Relaxed surfaces of IZr36Ni11N12 (Pmm2)

Miller indices refer to the conventional cell with roughly a = 10.0 Å, b = 8.8 Å, c = 11.2 Å. A slab's termination, or an adsorbate's site, needn't be the most stable one. Unless it was free, the lattice is the bulk crystal's, which may come from another functional.

A (101) slab (2 I, 24 N, 22 Ni and 72 Zr atoms), relaxed in r2SCAN with the first 40 atoms held:
120
Lattice="8.7875 0 0 0 14.9918 0 0 0 28.669" pbc="T T F"
Ni 0 10.6 12.382
Ni 0 3.225 12.47
Zr 0 0.574 12.583
Zr 0 7.993 12.652
Zr 1.728 12.77 12.708
Zr 7.059 12.77 12.708
Zr 1.67 5.283 12.856
Zr 7.117 5.283 12.856
N 2.211 7.487 13.105
N 6.576 7.487 13.105
N 2.158 14.987 13.101
N 6.629 14.987 13.101
Zr 2.744 2.204 13.345
Zr 6.044 2.204 13.345
Zr 2.729 9.69 13.353
Zr 6.058 9.69 13.353
Zr 4.394 6.944 13.592
Zr 4.394 14.42 13.609
Ni 4.394 4.286 13.707
Ni 4.394 11.76 13.718
Ni 0 5.427 14.951
I 0 12.909 14.963
Zr 0 2.806 15.086
Zr 0 10.091 15.115
Zr 1.728 0.144 15.348
Zr 7.059 0.144 15.348
Zr 1.67 7.493 15.323
Zr 7.117 7.493 15.323
N 2.197 2.274 15.569
N 6.59 2.274 15.569
N 2.213 9.694 15.602
N 6.574 9.694 15.602
Zr 2.75 4.447 15.829
Zr 6.037 4.447 15.829
Zr 2.748 11.898 15.87
Zr 6.039 11.898 15.87
Zr 4.394 1.717 16.063
Zr 4.394 9.19 16.069
Ni 4.394 6.539 16.221
Ni 4.394 14.022 16.242
I 0 6.202 6.32
Ni 0 13.738 7.707
Zr 0 11.111 7.78
Zr 0 3.523 7.863
Zr 1.678 0.876 7.998
Zr 7.11 0.876 7.998
Zr 1.647 8.441 8.023
Zr 7.141 8.441 8.023
N 2.194 3.028 8.149
N 6.594 3.028 8.149
N 2.186 10.515 8.124
N 6.601 10.515 8.124
Zr 2.753 5.184 8.521
Zr 6.035 5.184 8.521
Zr 2.735 12.706 8.462
Zr 6.053 12.706 8.462
Zr 4.394 2.54 8.7
Ni 4.394 7.302 8.708
Zr 4.394 9.997 8.684
Ni 4.394 14.817 8.746
Ni 0 0.932 9.865
Ni 0 8.448 9.927
Zr 0 13.245 10.106
Zr 0 5.755 10.168
Zr 1.653 3.037 10.434
Zr 7.134 3.037 10.434
Zr 1.674 10.54 10.402
Zr 7.114 10.54 10.402
N 2.218 12.751 10.577
N 6.569 12.751 10.577
N 2.227 5.238 10.655
N 6.561 5.238 10.655
Zr 2.729 7.472 10.869
Zr 6.059 7.472 10.869
Zr 2.736 14.977 10.871
Zr 6.051 14.977 10.871
Zr 4.394 12.182 11.092
Ni 4.394 2.022 11.233
Zr 4.394 4.69 11.151
Ni 4.394 9.514 11.27
Ni 0 7.682 17.418
Zr 0 5.04 17.545
Ni 0 0.253 17.556
Zr 0 12.474 17.745
Zr 1.674 2.275 17.796
Zr 7.113 2.275 17.796
Zr 1.652 9.717 17.825
Zr 7.135 9.717 17.825
N 2.176 4.484 18.041
N 6.611 4.484 18.041
N 2.195 11.935 18.088
N 6.593 11.935 18.088
Zr 2.734 6.686 18.262
Zr 6.054 6.686 18.262
Zr 2.721 14.172 18.274
Zr 6.066 14.172 18.274
Zr 4.394 3.988 18.504
Zr 4.394 11.459 18.521
Ni 4.394 1.286 18.789
Ni 4.394 8.791 18.802
Ni 0 2.343 19.882
Zr 0 7.184 20.001
Ni 0 9.893 19.963
Zr 0 14.642 20.05
Zr 1.665 4.498 20.178
Zr 7.122 4.498 20.178
Zr 1.699 11.966 20.238
Zr 7.088 11.966 20.238
N 2.205 6.654 20.548
N 6.582 6.654 20.548
N 2.222 14.162 20.558
N 6.566 14.162 20.558
Zr 2.734 1.327 20.666
Zr 6.054 1.327 20.666
Zr 2.73 8.797 20.689
Zr 6.058 8.797 20.689
Ni 4.394 3.448 20.904
Zr 4.394 6.097 20.878
Ni 4.394 10.944 20.934
Zr 4.394 13.608 20.902

A (101) slab (2 I, 24 N, 22 Ni and 72 Zr atoms), relaxed in r2SCAN with the first 40 atoms held:
120
Lattice="8.7875 0 0 0 14.9918 0 0 0 28.7322" pbc="T T F"
Ni 0 5.427 12.491
I 0 12.909 12.503
Zr 0 2.806 12.626
Zr 0 10.091 12.655
Zr 1.728 0.144 12.888
Zr 7.059 0.144 12.888
Zr 1.67 7.493 12.863
Zr 7.117 7.493 12.863
N 2.197 2.274 13.108
N 6.59 2.274 13.108
N 2.213 9.694 13.142
N 6.574 9.694 13.142
Zr 2.75 4.447 13.369
Zr 6.037 4.447 13.369
Zr 2.748 11.898 13.409
Zr 6.039 11.898 13.409
Zr 4.394 1.717 13.602
Zr 4.394 9.19 13.609
Ni 4.394 6.539 13.761
Ni 4.394 14.022 13.781
Ni 0 7.653 14.951
Ni 0 0.231 15.081
Zr 0 5.006 15.082
Zr 1.67 2.265 15.324
Zr 7.117 2.265 15.324
Zr 0 12.45 15.288
Zr 1.641 9.724 15.357
Zr 7.146 9.724 15.357
N 2.197 4.469 15.557
N 6.59 4.469 15.557
N 2.213 11.923 15.629
N 6.574 11.923 15.629
Zr 2.744 6.671 15.87
Zr 6.044 6.671 15.87
Zr 2.729 14.158 15.879
Zr 6.058 14.158 15.879
Zr 4.394 3.917 16.057
Zr 4.394 11.403 16.079
Ni 4.394 1.234 16.248
Ni 4.394 8.751 16.229
Zr 0 13.343 7.732
Ni 0 1.011 7.785
Zr 0 5.841 7.804
Ni 0 8.497 7.812
Zr 1.671 10.612 7.949
Zr 7.116 10.612 7.949
Zr 1.668 3.136 8
Zr 7.12 3.136 8
N 2.18 12.779 8.069
N 6.607 12.779 8.069
N 2.178 5.285 8.152
N 6.609 5.285 8.152
Zr 2.724 7.454 8.517
Zr 6.064 7.454 8.517
Zr 2.731 14.962 8.499
Zr 6.057 14.962 8.499
Zr 4.394 12.272 8.634
Zr 4.394 4.777 8.68
Ni 4.394 2.094 8.763
Ni 4.394 9.574 8.773
Ni 0 10.574 9.806
Ni 0 3.13 9.87
Zr 0 0.486 10.159
Zr 0 7.955 10.213
Zr 1.733 12.727 10.288
Zr 7.054 12.727 10.288
Zr 1.652 5.255 10.432
Zr 7.135 5.255 10.432
N 2.224 7.468 10.649
N 6.563 7.468 10.649
N 2.191 14.973 10.642
N 6.597 14.973 10.642
Zr 2.732 2.213 10.878
Zr 6.055 2.213 10.878
Zr 2.717 9.7 10.889
Zr 6.071 9.7 10.889
Ni 4.394 4.251 11.224
Zr 4.394 6.908 11.15
Ni 4.394 11.724 11.221
Zr 4.394 14.384 11.166
Ni 0 2.394 17.423
Zr 0 7.274 17.537
Ni 0 9.947 17.487
Zr 0 14.711 17.604
Zr 1.648 4.471 17.77
Zr 7.14 4.471 17.77
Zr 1.68 11.958 17.862
Zr 7.107 11.958 17.862
N 2.167 6.682 18.061
N 6.62 6.682 18.061
N 2.182 14.189 18.089
N 6.606 14.189 18.089
Zr 2.717 1.417 18.268
Zr 6.07 1.417 18.268
Zr 2.739 8.886 18.276
Zr 6.048 8.886 18.276
Zr 4.394 6.159 18.524
Zr 4.394 13.702 18.537
Ni 4.394 3.49 18.762
Ni 4.394 11.016 18.821
Zr 0 1.91 20.003
Zr 0 9.375 20.027
Ni 0 12.071 19.953
Zr 1.664 6.729 20.186
Zr 7.124 6.729 20.186
Zr 1.668 14.229 20.227
Zr 7.12 14.229 20.227
N 2.218 1.39 20.548
N 6.57 1.39 20.548
N 2.216 8.839 20.555
N 6.571 8.839 20.555
Zr 2.787 3.537 20.681
Zr 6 3.537 20.681
Zr 2.734 11 20.701
Zr 6.054 11 20.701
Zr 4.394 0.86 20.887
Ni 4.394 5.678 20.939
Zr 4.394 8.282 20.892
Ni 4.394 13.146 20.918
I 0 4.568 21.963

A (001) slab (1 I, 12 N, 11 Ni and 36 Zr atoms), relaxed in r2SCAN with the first 27 atoms held:
60
Lattice="8.7875 0 0 0 10.0047 0 0 0 24.8117" pbc="T T F"
N 2.213 1.67 10.323
N 6.574 1.67 10.323
N 2.211 5.002 10.301
N 6.576 5.002 10.301
N 2.213 8.335 10.323
N 6.574 8.335 10.323
Zr 4.394 1.658 11.01
Zr 4.394 5.002 11.03
Zr 4.394 8.346 11.01
Zr 1.641 0 11.78
Zr 7.146 0 11.78
Zr 1.67 3.346 11.776
Zr 7.117 3.346 11.776
Zr 1.67 6.658 11.776
Zr 7.117 6.658 11.776
Ni 4.394 0 13.085
Ni 0 1.685 13.051
Ni 4.394 3.314 13.086
Ni 0 5.002 13.066
Ni 4.394 6.69 13.086
Ni 0 8.32 13.051
Zr 2.744 1.655 14.396
Zr 6.044 1.655 14.396
Zr 2.75 5.002 14.382
Zr 6.037 5.002 14.382
Zr 2.744 8.349 14.396
Zr 6.044 8.349 14.396
I 0 0 7.25
Ni 4.394 1.675 7.692
Ni 4.394 5.002 7.675
Ni 4.394 8.329 7.692
Ni 0 3.62 7.798
Ni 0 6.384 7.798
Zr 2.703 3.365 8.847
Zr 6.085 3.365 8.847
Zr 2.703 6.64 8.847
Zr 6.085 6.64 8.847
Zr 2.75 0 8.891
Zr 6.037 0 8.891
Zr 0 1.725 9.657
Zr 0 5.002 9.743
Zr 0 8.28 9.657
Zr 0 0 15.078
Zr 0 3.332 15.09
Zr 0 6.672 15.09
N 2.149 0 15.866
N 6.638 0 15.866
N 2.151 3.337 15.859
N 6.636 3.337 15.859
N 2.151 6.668 15.859
N 6.636 6.668 15.859
Zr 4.394 0 16.503
Zr 4.394 3.33 16.488
Zr 4.394 6.675 16.488
Zr 1.639 1.667 17.202
Zr 7.148 1.667 17.202
Zr 1.647 5.002 17.196
Zr 7.141 5.002 17.196
Zr 1.639 8.338 17.202
Zr 7.148 8.338 17.202

A (011) slab (2 I, 24 N, 22 Ni and 72 Zr atoms), relaxed in r2SCAN with the first 48 atoms held:
120
Lattice="10.0047 0 0 0 14.2084 0 0 0 27.9862" pbc="T T F"
Zr 0 7 11.826
Zr 3.347 6.984 11.79
Zr 6.657 6.984 11.79
N 3.358 1.324 12.248
N 6.646 1.324 12.248
N 0 1.34 12.31
Ni 1.694 4.934 12.295
Ni 5.002 4.938 12.298
Ni 8.31 4.934 12.295
N 1.67 8.48 12.311
N 5.002 8.464 12.295
N 8.335 8.48 12.311
Ni 1.685 11.992 12.258
Ni 5.002 12.004 12.268
Ni 8.32 11.992 12.258
Zr 0 9.978 12.762
Zr 3.346 9.957 12.782
Zr 6.658 9.957 12.782
Zr 1.772 2.165 13.507
Zr 8.232 2.165 13.507
Zr 0 13.603 13.526
Zr 3.354 13.61 13.531
Zr 6.651 13.61 13.531
Zr 5.002 2.165 13.581
Zr 3.347 4.925 14.405
Zr 6.657 4.925 14.405
Zr 0 4.964 14.412
Zr 1.658 7.671 14.449
Zr 8.346 7.671 14.449
Zr 5.002 7.687 14.461
Zr 5.002 11.338 15.243
Zr 1.655 11.352 15.246
Zr 8.349 11.352 15.246
I 0 2.197 15.732
Ni 3.464 2.195 15.73
Ni 6.541 2.195 15.73
N 1.67 5.783 15.737
N 5.002 5.764 15.725
N 8.335 5.783 15.737
Ni 0 9.302 15.732
Ni 3.314 9.302 15.732
Ni 6.69 9.302 15.732
N 3.358 12.815 15.702
N 6.646 12.815 15.702
N 0 12.878 15.702
Zr 1.772 0.028 16.223
Zr 8.232 0.028 16.223
Zr 5.002 0.099 16.206
I 0 7.142 6.998
Zr 0 10.311 7.699
Zr 3.358 10.378 7.714
Zr 6.647 10.378 7.714
Zr 1.645 13.124 7.681
Zr 8.359 13.124 7.681
Zr 5.002 13.177 7.719
Zr 5.002 2.643 8.388
Zr 1.65 2.652 8.402
Zr 8.355 2.652 8.402
Ni 0 0.532 8.81
Ni 3.305 0.554 8.807
Ni 6.7 0.554 8.807
N 0 4.107 8.787
N 3.316 4.123 8.768
N 6.688 4.123 8.768
N 1.667 11.186 8.829
N 8.337 11.186 8.829
N 5.002 11.226 8.852
Ni 3.505 7.83 8.951
Ni 6.499 7.83 8.951
Zr 1.716 5.619 9.198
Zr 8.289 5.619 9.198
Zr 5.002 5.583 9.298
Zr 1.673 9.286 10.174
Zr 8.332 9.286 10.174
Zr 5.002 9.355 10.221
Zr 0 12.009 10.168
Zr 3.318 12.051 10.183
Zr 6.687 12.051 10.183
Zr 1.654 0.554 10.919
Zr 5.002 0.555 10.902
Zr 8.35 0.554 10.919
Zr 0 3.349 11.022
Zr 3.336 3.31 10.982
Zr 6.669 3.31 10.982
Zr 5.002 3.848 17.039
Zr 1.772 3.911 17.095
Zr 8.232 3.911 17.095
Zr 0 6.572 17.097
Zr 3.346 6.583 17.07
Zr 6.659 6.583 17.07
Zr 1.663 9.279 17.828
Zr 5.002 9.272 17.82
Zr 8.341 9.279 17.828
Zr 3.341 12.012 17.857
Zr 6.663 12.012 17.857
Zr 0 12.057 17.855
Zr 0 1.54 18.684
Zr 3.337 1.529 18.707
Zr 6.667 1.529 18.707
Ni 1.657 13.526 19.097
Ni 5.002 13.518 19.097
Ni 8.348 13.526 19.097
Ni 1.684 6.556 19.176
Ni 5.002 6.575 19.177
Ni 8.321 6.556 19.176
N 0 10.127 19.179
N 3.336 10.106 19.181
N 6.668 10.106 19.181
N 1.677 3.015 19.279
N 5.002 3.013 19.253
N 8.328 3.015 19.279
Zr 0 4.471 19.621
Zr 3.346 4.476 19.651
Zr 6.659 4.476 19.651
Zr 0 8.143 20.29
Zr 3.332 8.155 20.311
Zr 6.673 8.155 20.311
Zr 1.668 10.928 20.317
Zr 5.002 10.922 20.32
Zr 8.337 10.928 20.317

A (010) slab (2 I, 24 N, 22 Ni and 72 Zr atoms), relaxed in r2SCAN with the first 60 atoms held:
120
Lattice="10.0047 0 0 0 11.1651 0 0 0 30.9335" pbc="T T F"
Zr 3.347 4.119 11.917
Zr 6.657 4.119 11.917
Zr 0 4.154 11.898
Zr 1.655 9.69 11.902
Zr 5.002 9.676 11.896
Zr 8.349 9.69 11.902
N 1.67 5.617 12.433
N 5.002 5.595 12.435
N 8.335 5.617 12.433
N 3.358 11.121 12.449
N 6.646 11.121 12.449
N 0 0.006 12.488
Zr 1.772 1.395 12.918
Zr 8.232 1.395 12.918
Zr 5.002 1.441 12.976
Zr 0 7.074 13.005
Zr 3.346 7.07 12.976
Zr 6.658 7.07 12.976
I 0 2.796 14.646
Ni 3.464 2.794 14.646
Ni 6.541 2.794 14.646
Zr 5.002 4.915 14.646
Zr 1.768 4.997 14.646
Zr 8.237 4.997 14.646
Ni 1.685 8.345 14.646
Ni 8.32 8.345 14.646
Ni 5.002 8.36 14.646
Zr 0 10.394 14.646
Zr 3.354 10.403 14.646
Zr 6.651 10.403 14.646
Zr 5.002 1.441 16.316
Zr 0 7.074 16.287
Zr 3.346 7.07 16.316
Zr 6.658 7.07 16.316
Zr 1.772 1.395 16.374
Zr 8.232 1.395 16.374
N 0 0.006 16.805
N 3.358 11.121 16.843
N 6.646 11.121 16.843
N 1.67 5.617 16.859
N 5.002 5.595 16.857
N 8.335 5.617 16.859
Zr 3.347 4.119 17.375
Zr 6.657 4.119 17.375
Zr 0 4.154 17.394
Zr 1.655 9.69 17.39
Zr 5.002 9.676 17.396
Zr 8.349 9.69 17.39
Zr 3.355 0.7 19.04
Zr 6.65 0.7 19.04
Zr 0 0.768 19.04
Ni 1.694 2.821 19.04
Ni 5.002 2.826 19.04
Ni 8.31 2.821 19.04
Zr 1.658 6.304 19.04
Zr 5.002 6.324 19.04
Zr 8.346 6.304 19.04
Ni 0 8.379 19.04
Ni 3.314 8.38 19.04
Ni 6.69 8.38 19.04
Zr 1.67 1.537 7.72
Zr 5.002 1.533 7.698
Zr 8.335 1.537 7.72
Zr 0 7.119 7.692
Zr 3.333 7.113 7.693
Zr 6.671 7.113 7.693
N 0 0.178 8.023
N 3.334 0.17 7.997
N 6.671 0.17 7.997
N 1.666 5.756 8.013
N 5.002 5.753 8.006
N 8.339 5.756 8.013
Zr 3.335 4.255 8.542
Zr 6.669 4.255 8.542
Zr 1.662 9.837 8.523
Zr 5.002 9.834 8.515
Zr 8.342 9.837 8.523
Zr 0 4.264 8.553
Ni 1.669 2.917 10.137
Ni 5.002 2.922 10.128
Ni 8.336 2.917 10.137
Ni 0 8.494 10.141
Ni 3.325 8.496 10.112
Ni 6.68 8.496 10.112
Zr 3.347 0.748 10.294
Zr 6.658 0.748 10.294
Zr 0 0.781 10.323
Zr 1.667 6.361 10.297
Zr 5.002 6.362 10.293
Zr 8.338 6.361 10.297
Zr 0 4.109 20.603
Zr 3.362 4.107 20.698
Zr 6.643 4.107 20.698
Zr 1.655 9.709 20.706
Zr 5.002 9.679 20.672
Zr 8.35 9.709 20.706
N 1.672 5.571 21.2
N 5.002 5.627 21.186
N 8.333 5.571 21.2
N 3.295 11.155 21.23
N 6.71 11.155 21.23
N 0 0.039 21.284
Zr 5.002 1.371 21.718
Zr 1.721 1.489 21.836
Zr 8.284 1.489 21.836
Zr 0 6.997 21.825
Zr 3.301 7.098 21.753
Zr 6.703 7.098 21.753
Ni 3.665 3.055 23.11
Ni 6.34 3.055 23.11
Zr 1.679 4.711 23.185
Zr 8.326 4.711 23.185
Ni 5.002 8.427 23.222
Ni 1.641 8.471 23.25
Ni 8.363 8.471 23.25
Zr 5.002 5.252 23.331
Zr 0 10.414 23.334
Zr 3.358 10.385 23.305
Zr 6.646 10.385 23.305
I 0 2.222 24.468
